Relaxed structures: amorphous SiO2/HfO2 with an oxide layer of 50% Pa and 50% Ta

Each slab has the added oxide between SiO2 below and HfO2 above. Learned potentials melted, quenched and relaxed it. DFT then relaxed only its middle, for up to 12 steps.

A slab (Hf24O116Pa4Si24Ta4), relaxed in r2SCAN:
172
Lattice="10.5 0 0 0 10.5 0 0 0 30" pbc="T T F"
O 7.251 0.693 5.425
O 4.544 0.043 5.509
O 0.292 7.362 5.456
O 9.718 9.804 5.541
O 3.735 7.748 5.65
O 1.915 9.595 5.58
O 5.562 2.706 5.899
O 0.119 4.393 5.873
Si 0.486 8.895 6.025
Si 3.477 9.357 6.031
Si 5.759 1.071 6.062
Si 8.717 0.44 6.157
O 9.642 1.796 6.155
O 4.323 5.068 6.155
Si 0.344 5.976 6.352
Si 3.5 6.407 6.612
Si 5.507 4.121 6.771
O 1.92 6.02 6.83
Si 10.071 3.192 6.868
O 6.832 5.11 6.902
O 9.479 6.137 7.282
O 8.721 3.647 7.632
O 8.28 10.356 7.628
O 5.866 0.78 7.658
O 0.529 8.757 7.659
O 3.595 9.379 7.659
Si 8.234 5.179 7.769
O 4.152 6.838 8.039
O 6.113 8.684 8.045
O 0.654 3.058 8.084
O 5.189 3.599 8.279
Si 6.819 10.139 8.312
Si 4.563 8.34 8.463
O 0.574 0.648 8.655
Si 0.458 9.596 9.032
O 8.075 5.648 9.295
Si 0.266 2.113 9.37
Si 5.3 3.945 9.804
O 9.633 9.088 9.812
O 9.242 2.344 9.922
O 5.402 5.534 9.858
O 6.911 10.411 9.9
O 1.704 9.224 10.037
O 4.735 8.113 10.1
O 6.603 3.095 10.225
O 1.155 2.44 10.675
O 4.024 3.542 10.71
Si 5.393 6.8 10.84
Si 8.029 2.836 10.907
Si 8.207 5.889 10.891
O 6.949 6.833 11.32
Si 9.49 8.56 11.345
O 9.42 6.906 11.351
O 8.364 4.36 11.519
Si 7.193 10.492 11.499
Si 1.798 9.02 11.657
O 7.749 1.514 11.854
O 2.227 7.492 12.028
O 8.25 9.353 11.955
O 4.554 6.409 12.148
Si 4.065 3.025 12.236
O 0.265 9.063 12.205
O 4.715 1.569 12.29
Si 1.052 2.807 12.267
O 5.927 9.999 12.378
O 2.788 10.063 12.37
O 0.421 4.266 12.672
O 2.57 2.834 12.815
Si 3.34 6.915 13.044
O 0.156 1.717 13.079
O 4.893 4.004 13.238
Pa 4.417 0.061 13.692
O 2.634 5.745 13.923
O 3.94 8.091 13.995
Pa 0.601 5.357 14.482
O 1.526 0.129 14.902
Ta 10.361 1.245 14.917
O 4.763 1.914 14.904
O 9.045 10.443 14.861
O 6.061 9.341 14.957
O 9.041 5.371 15.178
O 5.187 6.009 15.17
Pa 4.776 3.921 15.337
O 1.346 3.093 15.367
O 9.16 2.661 15.482
O 0.749 7.02 15.638
Ta 4.905 7.831 15.735
O 3.718 9.559 16
Hf 7.712 9.563 16.076
O 6.801 3.998 16.36
Ta 8.628 4.085 16.539
O 3.093 4.389 16.684
Ta 2.131 10.387 16.675
Si 1.653 3.691 16.826
O 0.344 4.729 16.837
O 6.585 7.788 16.849
O 0.269 0.974 16.878
O 7.114 0.618 16.974
O 3.095 1.454 16.974
O 9.208 8.389 17.041
O 3.804 7.261 17.091
Pa 0.134 7.153 17.72
O 1.599 8.768 17.726
O 8.906 2.968 18.246
O 8.607 5.487 18.2
O 1.571 3.06 18.334
O 5.281 2.687 18.595
O 5.258 5.366 18.611
Hf 6.9 6.672 18.558
O 5.068 0.202 18.722
O 1.76 0.466 18.811
Hf 6.85 1.317 18.811
O 1.723 5.963 18.783
O 8.773 0.415 18.897
Hf 3.546 1.635 18.947
Hf 10.428 1.578 18.862
Hf 3.672 6.676 18.963
O 5.412 7.763 19.396
O 7.948 7.936 19.563
O 0.027 8.332 19.791
Hf 8.763 4.236 20.086
O 3.196 8.308 20.137
O 7.138 2.915 20.245
Hf 5.328 4.058 20.15
Hf 1.612 4.372 20.164
Hf 1.623 9.472 20.159
Hf 8.842 9.469 20.25
O 10.48 3.017 20.311
O 3.373 3.113 20.28
Hf 5.001 9.463 20.256
O 7.013 5.464 20.543
O 6.877 0.017 20.576
O 0.027 0.301 20.686
O 3.444 0.325 20.688
O 3.494 5.514 20.67
O 10.385 5.481 20.659
O 1.704 4.33 22.306
O 5.204 4.327 22.304
O 8.701 4.33 22.307
O 1.705 9.58 22.303
O 5.202 9.576 22.305
O 8.701 9.579 22.302
O 1.704 1.606 22.499
O 5.203 1.603 22.499
O 8.702 1.606 22.498
O 1.702 6.855 22.497
O 5.203 6.852 22.498
O 8.702 6.854 22.498
Hf 3.452 0.489 22.79
Hf 6.952 0.489 22.789
Hf 10.453 0.492 22.785
Hf 3.451 5.739 22.787
Hf 6.951 5.739 22.79
Hf 10.452 5.74 22.79
Hf 1.704 3.075 23.89
Hf 5.204 3.074 23.887
Hf 8.703 3.075 23.889
Hf 1.704 8.325 23.886
Hf 5.203 8.322 23.888
Hf 8.703 8.325 23.885
O 3.453 1.925 24.316
O 6.953 1.925 24.315
O 10.453 1.927 24.314
O 3.453 4.366 24.26
O 6.95 4.365 24.262
O 10.452 4.368 24.262
O 3.452 7.174 24.312
O 6.953 7.175 24.314
O 10.453 7.178 24.313
O 3.452 9.616 24.262
O 6.953 9.616 24.261
O 10.452 9.618 24.255

A slab (Hf24O116Pa4Si24Ta4), relaxed in r2SCAN:
172
Lattice="10.5 0 0 0 10.5 0 0 0 30" pbc="T T F"
O 6.674 5.241 5.373
O 9.338 4.465 5.514
O 5.724 2.921 5.617
O 8.583 6.984 5.603
O 5.652 0.36 5.747
O 3.814 4.537 5.828
O 0.122 8.522 5.845
O 7.84 9.416 5.841
O 0.932 2.723 5.89
Si 8.158 5.497 6.003
O 5.369 8.294 5.993
O 1.144 0.239 6.088
Si 5.435 4.437 6.072
O 3.397 1.702 6.18
O 3.029 6.829 6.209
Si 9.041 8.372 6.259
Si 5.002 1.686 6.363
Si 6.322 9.556 6.407
Si 0.051 3.935 6.467
Si 1.845 1.586 6.59
O 1.177 5.092 6.69
O 2.973 9.179 6.734
Si 1.333 9.261 6.691
Si 2.759 5.348 6.791
Si 4.019 7.942 6.825
O 5.596 4.886 7.634
O 8.157 5.403 7.63
O 5.412 1.902 7.908
O 9.838 3.473 7.862
O 8.956 8.503 7.881
O 6.14 9.698 8.025
O 1.737 1.59 8.21
O 0.969 8.95 8.248
O 4.577 7.365 8.261
O 3.217 5.222 8.373
Si 8.679 4.283 8.68
Si 4.744 5.787 8.687
O 9.903 0.354 8.943
Si 9.995 9.21 8.893
O 7.448 3.324 9.139
Si 6.308 2.234 9.211
Si 0.7 1.21 9.444
Si 6.123 10.023 9.597
O 7.043 0.866 9.712
O 9.357 5.019 9.946
O 5.536 5.497 10.008
O 4.706 0.04 10.261
O 0.03 2.41 10.342
O 5.246 2.643 10.397
O 9.736 8.612 10.364
O 6.661 8.822 10.517
O 1.496 0.31 10.558
Si 4.697 1.346 11.247
O 1.2 5.656 11.221
Si 10.117 5.308 11.339
O 3.655 6.503 11.512
O 3.246 1.767 11.753
Si 10.123 2.467 11.932
Si 9.605 8.18 11.915
Si 1.982 0.796 12.04
Pa 5.274 5.15 12.044
O 9.445 6.583 12.032
Si 6.733 8.235 12.023
O 6.769 6.637 12.051
O 10.024 4.028 12.324
Si 2.391 5.883 12.29
O 8.683 1.851 12.363
O 5.679 1.131 12.522
O 8.21 8.757 12.637
O 0.781 1.655 12.719
O 6.579 3.712 12.691
O 0.355 8.669 12.76
O 3.061 4.473 12.883
O 5.465 8.638 12.959
O 2.496 10.155 13.051
Ta 7.118 1.948 13.441
O 2.038 6.635 13.705
O 4.801 6.212 14.058
Si 5.303 7.736 14.345
O 7.492 0.381 14.416
Pa 1.702 8.765 14.426
Hf 3.167 4.71 14.963
O 6.746 7.869 15.011
O 6.868 2.852 15.113
Hf 8.177 9.214 15.22
O 10.3 9.456 15.2
O 2.986 2.74 15.306
O 4.161 8.44 15.3
O 0.205 2.081 15.922
O 4.825 4.533 16.035
O 2.577 10.29 16.108
O 1.746 5.033 16.222
O 1.355 7.774 16.347
Ta 6.459 3.973 16.624
O 7.479 5.465 16.599
O 8.852 7.822 16.597
O 8.698 10.452 16.919
Pa 2.236 1.865 16.996
Ta 4.313 9.553 17.005
O 6.176 9.81 17.058
Ta 9.588 1.706 17.307
Hf 10.419 8.971 17.298
O 7.961 2.757 17.471
Hf 1.629 6.255 17.765
O 4.003 0.734 17.93
O 0.448 0.363 18.03
O 3.606 6.032 18.071
O 3.202 3.21 18.205
Hf 8.177 6.554 18.155
O 10.185 5.912 18.277
O 5.921 3.85 18.518
O 4.153 8.552 18.475
O 0.14 2.814 18.557
Hf 7.394 10.193 18.741
O 1.183 8.151 18.846
O 9.034 8.551 18.91
O 6.5 7.071 19.016
O 8.739 1.159 19.236
O 8.273 4.732 19.344
O 6.191 1.294 19.363
Hf 7.534 2.87 19.488
Pa 3.96 4.743 19.566
O 1.72 5.12 19.636
O 2.111 1.282 19.887
Hf 4.13 1.14 19.974
Hf 10.265 4.725 20.023
Hf 0.202 1.296 20.245
Hf 5.302 8.152 20.265
O 6.87 9.343 20.335
Hf 10.446 8.206 20.359
O 4.231 2.986 20.79
O 9.479 2.952 20.823
O 4.251 6.493 20.817
O 9.624 6.474 20.84
O 4.19 9.871 20.807
O 9.965 10.036 20.857
O 0.311 1.209 22.472
O 5.56 1.2 22.467
O 0.305 4.718 22.469
O 5.554 4.704 22.462
O 0.313 8.223 22.479
O 5.561 8.199 22.47
O 3.03 1.207 22.664
O 8.28 1.208 22.668
O 3.025 4.707 22.655
O 8.277 4.713 22.662
O 3.031 8.209 22.667
O 8.283 8.212 22.674
Hf 4.141 2.958 22.944
Hf 9.39 2.962 22.949
Hf 4.145 6.456 22.946
Hf 9.395 6.462 22.958
Hf 4.146 9.957 22.951
Hf 9.399 9.962 22.963
Hf 1.557 1.21 24.057
Hf 6.806 1.205 24.055
Hf 1.557 4.71 24.052
Hf 6.803 4.706 24.05
Hf 1.563 8.212 24.062
Hf 6.808 8.204 24.059
O 0.257 2.969 24.423
O 5.506 2.957 24.421
O 5.51 6.449 24.424
O 0.264 6.466 24.432
O 0.263 9.97 24.443
O 5.511 9.953 24.428
O 2.7 2.961 24.474
O 7.948 2.958 24.474
O 2.707 6.456 24.473
O 7.953 6.455 24.483
O 2.706 9.962 24.479
O 7.952 9.958 24.485

A slab (Hf24O116Pa4Si24Ta4), relaxed in r2SCAN:
172
Lattice="10.5 0 0 0 10.5 0 0 0 30" pbc="T T F"
O 9.456 5.36 5.356
O 6.75 5.894 5.378
O 4.896 7.964 5.352
O 4.37 0.25 5.653
O 1.628 4.806 5.739
O 0.571 7.324 5.652
O 4.18 5.397 5.81
O 2.514 9.02 5.754
Si 5.356 6.507 5.971
O 6.089 2.103 6.119
O 3.513 2.834 6.097
Si 0.357 5.767 6.091
Si 4.083 9.208 6.076
O 0.042 10.028 6.106
Si 8.049 5.33 6.183
Si 1.043 8.726 6.313
Si 3.06 4.377 6.411
Si 4.574 1.642 6.47
O 7.927 3.803 6.691
O 8.487 1.21 6.888
Si 7.349 2.369 7.1
Si 9.803 0.37 7.31
O 8.207 6.273 7.503
O 5.62 6.753 7.554
O 0.142 5.611 7.712
O 4.476 9.098 7.657
O 1.114 8.47 7.905
O 0.369 1.413 8.015
O 2.906 4.525 8.034
O 4.504 1.344 8.075
O 9.441 9.755 8.439
Si 4.758 7.742 8.491
O 6.78 2.412 8.636
Si 9.351 6.058 8.617
O 3.315 7.041 8.658
Si 0.017 8.71 9.063
Si 3.224 5.529 9.273
Si 5.375 1.848 9.366
O 9.713 7.389 9.435
Si 0.101 1.94 9.532
O 0.595 3.46 9.727
O 8.969 5.054 9.845
O 5.678 8.094 9.779
O 9.033 1.731 9.888
O 4.651 5.188 10.011
O 4.159 2.521 10.208
O 0.692 9.404 10.31
O 6.315 1.112 10.518
O 2.209 5.182 10.48
O 1.243 1.348 10.575
Si 7.712 1.921 10.842
Pa 2.275 3.105 11.04
O 7.415 3.543 11.132
Si 6.35 7.849 11.241
Si 8.634 4.65 11.388
O 7.892 8.301 11.474
Si 4.965 5.384 11.616
O 6.348 6.24 11.558
O 2.712 8.506 11.601
Si 1.175 8.924 11.751
O 0.104 7.787 12.164
O 8.252 1.325 12.266
O 8.756 5.987 12.33
O 3.878 6.387 12.284
O 5.33 8.561 12.296
O 9.502 3.647 12.423
Si 9.015 7.593 12.462
O 4.914 4.094 12.566
Si 3.844 7.957 12.616
O 1.178 10.136 12.813
O 2.094 2.341 13.096
Si 8.865 2.404 13.3
O 8.849 8.339 13.901
Ta 1.265 0.973 14.085
O 10.106 1.831 14.145
O 3.455 8.286 14.135
O 7.672 2.588 14.43
O 4.695 1.965 14.672
Pa 5.178 3.845 14.827
O 4.501 5.802 15.084
O 0.213 10.024 15.323
O 7.836 0.087 15.642
O 2.309 0.863 15.632
Ta 9.052 9.131 15.656
Si 7.664 1.723 15.874
O 6.819 4.884 15.941
Pa 4.288 7.768 16.038
O 8.397 7.413 16.249
O 4.781 9.8 16.198
O 6.312 2.162 16.647
O 9.01 2.174 16.629
O 3.693 3.338 16.559
Hf 4.277 1.141 16.695
O 9.488 4.896 17.054
Ta 7.926 5.789 17.121
O 2.435 8.58 17.117
O 5.869 7.546 17.347
Hf 1.298 10.265 17.274
O 2.829 6.048 17.436
O 9.923 9.094 17.43
O 1.129 3.58 17.942
O 2.81 0.762 18.046
Ta 2.848 4.29 17.961
Pa 9.623 2.993 18.438
O 0.225 1.098 18.596
O 7.548 4.322 18.634
O 5.108 1.234 18.673
O 4.527 3.965 18.943
O 8.015 6.774 18.929
O 0.657 6.807 19.001
Hf 2.564 7.712 18.997
O 7.905 1.708 19.087
O 7.764 9.26 19.09
Hf 6.208 2.835 19.245
O 4.415 6.708 19.264
Hf 9.605 8.276 19.306
Hf 5.981 8.179 19.397
O 4.06 9.127 19.436
O 1.219 9.299 19.383
O 2.465 4.592 20.006
O 9.689 4.393 20.24
Hf 4.372 0.392 20.36
Hf 7.836 0.253 20.52
Hf 0.716 0.484 20.506
Hf 7.877 5.479 20.519
Hf 4.406 5.319 20.582
Hf 0.785 5.626 20.585
O 6.199 4.313 20.791
O 6.05 9.708 20.786
O 9.598 9.656 20.759
O 2.583 1.277 20.954
O 6.042 1.701 20.977
O 9.645 1.682 21.005
O 2.472 6.936 21.013
O 6.255 6.875 20.97
O 9.537 6.882 21.024
O 0.837 0.455 22.646
O 4.347 0.455 22.647
O 7.838 0.454 22.65
O 0.837 5.706 22.646
O 4.344 5.707 22.648
O 7.838 5.703 22.649
O 0.836 2.979 22.838
O 4.339 2.981 22.84
O 7.836 2.979 22.846
O 0.839 8.23 22.838
O 4.341 8.23 22.841
O 7.839 8.229 22.844
Hf 2.589 1.867 23.13
Hf 6.088 1.863 23.135
Hf 9.586 1.864 23.132
Hf 2.59 7.116 23.13
Hf 6.09 7.114 23.134
Hf 9.588 7.115 23.131
Hf 4.339 4.45 24.23
Hf 7.838 4.449 24.233
Hf 0.838 4.45 24.228
Hf 0.84 9.7 24.228
Hf 4.342 9.7 24.23
Hf 7.841 9.699 24.233
O 2.59 0.493 24.598
O 6.089 0.49 24.608
O 9.589 0.492 24.605
O 2.587 5.742 24.599
O 6.088 5.74 24.607
O 9.587 5.742 24.604
O 2.587 3.302 24.654
O 6.086 3.299 24.66
O 9.589 3.302 24.657
O 6.09 8.549 24.659
O 2.59 8.552 24.655
O 9.592 8.552 24.656

A slab (Hf24O116Pa4Si24Ta4), relaxed in r2SCAN:
172
Lattice="10.5 0 0 0 10.5 0 0 0 30" pbc="T T F"
O 3.771 7.743 5.363
O 9.585 5.311 5.466
O 9.933 0.17 5.641
O 9.465 2.635 5.589
O 1.26 6.575 5.64
O 5.697 9.625 5.643
O 1.648 9.165 5.74
O 7.476 1.032 6.003
O 9.752 8.157 6.019
O 6.062 6.858 6.134
Si 2.315 7.725 6.059
Si 5.131 8.196 6.149
Si 10.224 6.617 6.204
O 4.958 1.707 6.34
Si 9.016 1.282 6.357
Si 9.757 3.975 6.394
Si 0.182 9.459 6.356
Si 6.038 0.501 6.466
O 5.662 4.224 6.708
O 0.708 3.971 7.111
Si 4.71 3.021 7.278
O 3.136 3.356 7.306
Si 5.891 5.716 7.308
O 8.655 4.036 7.583
O 2.402 7.455 7.669
O 4.741 8.423 7.72
O 9.818 6.382 7.776
O 0.458 9.829 7.932
O 6.136 0.165 8.026
O 9.345 1.273 7.978
Si 1.774 3.389 8.177
O 4.539 5.926 8.199
O 7.151 5.95 8.297
Si 8.667 5.42 8.417
Si 3.788 7.325 8.476
O 1.317 1.88 8.607
Si 0.189 0.711 8.766
O 5.104 2.772 8.822
O 2.005 4.129 9.605
Si 5.809 10.412 9.601
O 9.123 5.189 9.925
O 4.236 10.169 9.93
O 3.57 7.659 10.015
O 6.585 9.052 10.104
O 10.376 0.505 10.314
Si 5.345 2.678 10.399
O 6.119 1.242 10.533
Si 3.434 9.068 10.798
O 1.896 9.512 10.831
O 6.181 3.929 10.986
O 3.855 2.806 11.081
Si 2.693 3.939 11.072
O 8.559 7.499 11.107
Si 9.146 5.965 11.331
Si 6.983 7.995 11.262
O 6.133 6.615 11.403
Si 0.756 10.405 11.537
O 3.129 5.423 11.579
O 0.164 6.02 11.864
Si 6.506 5.125 12.039
O 1.66 3.707 12.337
O 8.116 5.148 12.263
O 4.069 8.84 12.289
O 10.199 9.529 12.39
O 1.41 0.986 12.502
O 7.064 8.851 12.661
Ta 1.755 5.919 12.878
O 1.827 7.824 12.985
Ta 8.815 8.835 13.415
O 5.801 4.866 13.466
Si 3.333 8.142 13.573
O 9.784 2.442 13.807
Hf 1.269 2.388 13.864
O 3.636 6.558 13.937
O 9.082 7.109 13.896
O 1.121 5.359 14.554
O 3.208 3.274 14.901
O 3.495 9.064 14.883
O 8.801 9.721 14.984
O 2.18 0.984 15.163
Si 9.351 3.05 15.253
O 8.846 4.577 15.303
Pa 4.85 5.201 15.343
O 0.675 8.014 15.426
Hf 9.913 6.235 15.553
Si 3.357 1.912 15.834
O 0.414 3.071 15.861
O 4.841 1.296 16.043
O 8.289 2.067 16.025
O 5.566 7.168 15.971
O 6.014 3.779 16.43
Pa 1.531 9.366 16.497
O 6.725 10.054 16.59
Pa 4.901 9.016 16.748
O 3.402 5.289 16.831
O 8.976 7.472 16.833
Hf 8.575 9.466 17.033
Hf 1.64 4.203 17.102
O 10.257 0.09 17.207
O 3.098 7.84 17.164
Pa 6.618 1.99 17.347
O 2.802 2.431 17.301
O 0.245 5.668 17.372
O 3.102 10.341 17.402
O 0.647 3.091 18.527
O 0.871 8.335 18.55
O 8.334 2.842 18.61
O 5.195 0.172 18.7
O 8.151 0.342 18.651
O 4.962 2.654 18.713
O 4.957 8.203 18.823
Hf 9.97 1.397 18.895
Hf 3.371 6.749 18.895
Hf 9.623 6.793 18.88
O 8.275 8.422 18.86
Hf 3.381 1.226 18.955
O 2.275 5.038 19.091
O 8.014 5.677 19.131
O 1.402 0.64 19.252
O 4.86 5.668 19.579
Hf 4.812 3.894 20.248
Hf 8.392 4.094 20.176
Hf 1.139 3.932 20.282
O 10.222 5.292 20.256
Hf 1.262 9.33 20.254
Ta 5.159 9.459 20.289
Ta 8.224 9.538 20.371
O 9.897 0.001 20.473
O 3.368 10.256 20.455
O 3.043 2.762 20.612
O 2.81 7.745 20.582
O 9.995 2.668 20.728
O 9.954 8.013 20.728
O 6.647 0.102 20.752
O 6.604 3.238 20.758
O 6.593 8.156 20.823
O 1.292 3.921 22.378
O 4.798 3.92 22.372
O 8.296 3.922 22.375
O 1.297 9.172 22.389
O 4.799 9.173 22.389
O 8.301 9.175 22.39
O 1.297 1.394 22.576
O 4.797 1.393 22.575
O 8.297 1.394 22.583
O 1.299 6.646 22.576
O 4.798 6.646 22.572
O 8.298 6.649 22.577
Hf 3.047 2.51 22.859
Hf 6.547 2.509 22.86
Hf 10.046 2.512 22.864
Hf 3.049 7.763 22.869
Hf 6.548 7.764 22.869
Hf 10.048 7.764 22.87
Hf 1.297 5.175 23.962
Hf 4.797 5.173 23.957
Hf 8.296 5.173 23.961
Hf 1.297 10.428 23.971
Hf 4.796 10.428 23.972
Hf 8.297 10.426 23.975
O 3.048 3.882 24.328
O 6.546 3.879 24.329
O 10.043 3.881 24.336
O 3.047 9.134 24.343
O 6.549 9.132 24.344
O 10.05 9.134 24.346
O 3.047 1.077 24.393
O 6.544 1.075 24.396
O 10.048 1.077 24.397
O 3.049 6.322 24.39
O 6.545 6.321 24.39
O 10.047 6.322 24.39

A slab (Hf24O116Pa4Si24Ta4), relaxed in r2SCAN:
172
Lattice="10.5 0 0 0 10.5 0 0 0 30" pbc="T T F"
O 0.125 0.099 5.318
O 0.422 7.996 5.375
O 2.744 9.601 5.524
O 8.546 9.056 5.621
O 8.246 1.367 5.742
Si 1.164 9.407 5.783
O 7.656 3.997 5.926
O 8.871 6.288 5.885
Si 9.131 0.048 6.024
Si 9.46 7.758 6.105
O 4.395 0.877 6.474
O 6.388 6.367 6.461
O 4.925 8.612 6.539
Si 7.792 2.586 6.732
Si 7.702 5.45 6.661
Si 3.871 9.848 6.709
O 3.899 6.18 7.182
Si 5.206 7.167 7.222
O 3.931 3.467 7.286
O 6.352 2.299 7.385
O 1.158 9.436 7.395
Si 4.771 2.083 7.517
O 9.624 7.905 7.741
O 9.299 10.493 7.654
O 8.867 2.793 7.943
Si 3.706 4.853 8.117
Si 10.282 9.322 8.201
O 7.91 5.144 8.266
O 3.472 9.816 8.297
O 2.251 5.004 8.816
O 5.641 7.363 8.787
O 4.45 1.598 9.031
Si 8.786 3.986 9.054
O 4.645 4.626 9.439
O 10.221 4.673 9.437
Si 4.152 0.078 9.549
O 0.205 9.491 9.717
O 5.479 9.764 9.937
Si 1.213 4.845 10.03
Si 5.834 8.2 10.159
O 8.34 3.194 10.401
O 7.43 8.114 10.402
O 3.084 0.073 10.732
O 1.753 3.43 10.703
O 9.123 0.635 10.946
Si 10.219 9.958 11.166
O 1.299 5.871 11.311
O 5.237 1.915 11.395
Pa 4.625 3.634 11.357
Si 8.824 2.113 11.516
O 6.412 4.752 11.498
O 4.968 7.681 11.459
Si 8.165 8.082 11.834
O 9.656 8.639 11.855
O 0.922 10.419 12.11
Si 2.473 0.312 12.184
O 10.227 2.597 12.19
Si 1.277 2.949 12.194
O 8.338 6.528 12.231
O 2.45 1.898 12.539
O 3.556 5.819 12.604
O 7.693 2.007 12.653
Si 7.187 5.524 12.693
O 7.284 9.089 12.747
Si 1.88 5.729 12.894
Si 4.674 7.027 12.951
O 1.581 4.124 13.24
O 3.263 10.09 13.347
O 6.045 6.345 13.459
O 5.434 3.283 13.65
Si 7.045 3.004 13.725
O 7.871 4.417 13.657
O 1.409 6.393 14.222
O 4.244 7.882 14.242
Si 7.547 9.382 14.323
O 8.663 0.045 14.595
O 8.121 7.969 14.857
O 6.106 9.798 14.923
Ta 4.201 9.923 14.991
O 7.125 2.58 15.272
O 4.278 1.19 15.445
O 9.875 2.552 15.542
O 2.967 3.415 15.668
Hf 5.015 3.102 15.795
O 4.901 5.153 15.77
Pa 1.211 4.18 16.071
O 9.804 5.107 16.096
Ta 9.51 0.725 16.187
O 3.261 9.123 16.409
O 0.604 10.401 16.449
Hf 8.317 3.688 16.626
Pa 8.991 7.208 16.606
Pa 4.318 6.821 16.719
O 7.491 5.637 16.934
O 0.393 7.865 16.863
O 2.405 5.713 17.096
O 8.472 9.593 17.096
O 6.084 8.093 17.214
O 1.203 2.301 17.384
O 6.211 3.28 17.439
O 6.006 0.663 17.604
O 8.596 1.78 17.556
Hf 1.587 9.126 17.925
Ta 6.777 9.66 18.139
O 0.476 4.551 18.494
O 4.987 5.931 18.543
O 3.189 7.688 18.562
O 2.972 0.375 18.729
O 8.417 3.958 18.714
O 8.616 7.14 18.741
O 2.985 3.551 18.943
Ta 1.852 1.932 19.027
Hf 7.061 2.228 19.059
Hf 7.009 5.661 19.056
O 0.526 10.46 19.134
Hf 1.882 5.838 19.168
O 0.871 7.664 19.358
O 7.774 0.227 19.467
O 5.446 9.314 19.614
O 6.24 4.053 20.027
O 5.413 1.782 20.116
O 0.415 2.228 20.264
Hf 9.824 3.994 20.26
O 6.387 7.02 20.338
Hf 4.524 7.43 20.257
Hf 4.189 0.187 20.368
Hf 9.544 0.426 20.395
Hf 4.373 3.637 20.413
Hf 9.74 7.226 20.446
O 3.384 5.604 20.717
O 8.455 2.231 20.792
O 8.5 5.538 20.824
O 0.576 5.556 20.759
O 3.061 1.971 20.897
O 9.005 9.041 20.922
O 3.251 8.997 20.954
O 4.43 0.309 22.521
O 9.682 0.31 22.533
O 4.43 3.816 22.526
O 9.681 3.813 22.534
O 4.429 7.309 22.523
O 9.682 7.307 22.533
O 1.903 0.309 22.719
O 7.154 0.31 22.723
O 1.9 3.813 22.713
O 7.155 3.811 22.723
O 1.9 7.306 22.719
O 7.154 7.311 22.725
Hf 3.019 2.062 23.001
Hf 8.272 2.06 23.013
Hf 3.02 5.56 23.006
Hf 8.272 5.562 23.017
Hf 3.018 9.058 23.003
Hf 8.27 9.061 23.015
Hf 0.437 0.308 24.114
Hf 5.68 0.309 24.107
Hf 0.438 3.809 24.114
Hf 5.684 3.81 24.111
Hf 0.435 7.307 24.117
Hf 5.679 7.31 24.111
O 1.585 2.062 24.53
O 4.387 2.061 24.475
O 6.828 2.06 24.535
O 9.642 2.06 24.488
O 1.584 5.555 24.537
O 4.386 5.569 24.484
O 6.828 5.559 24.539
O 9.639 5.566 24.494
O 1.585 9.057 24.536
O 4.387 9.062 24.476
O 6.829 9.061 24.539
O 9.643 9.062 24.486
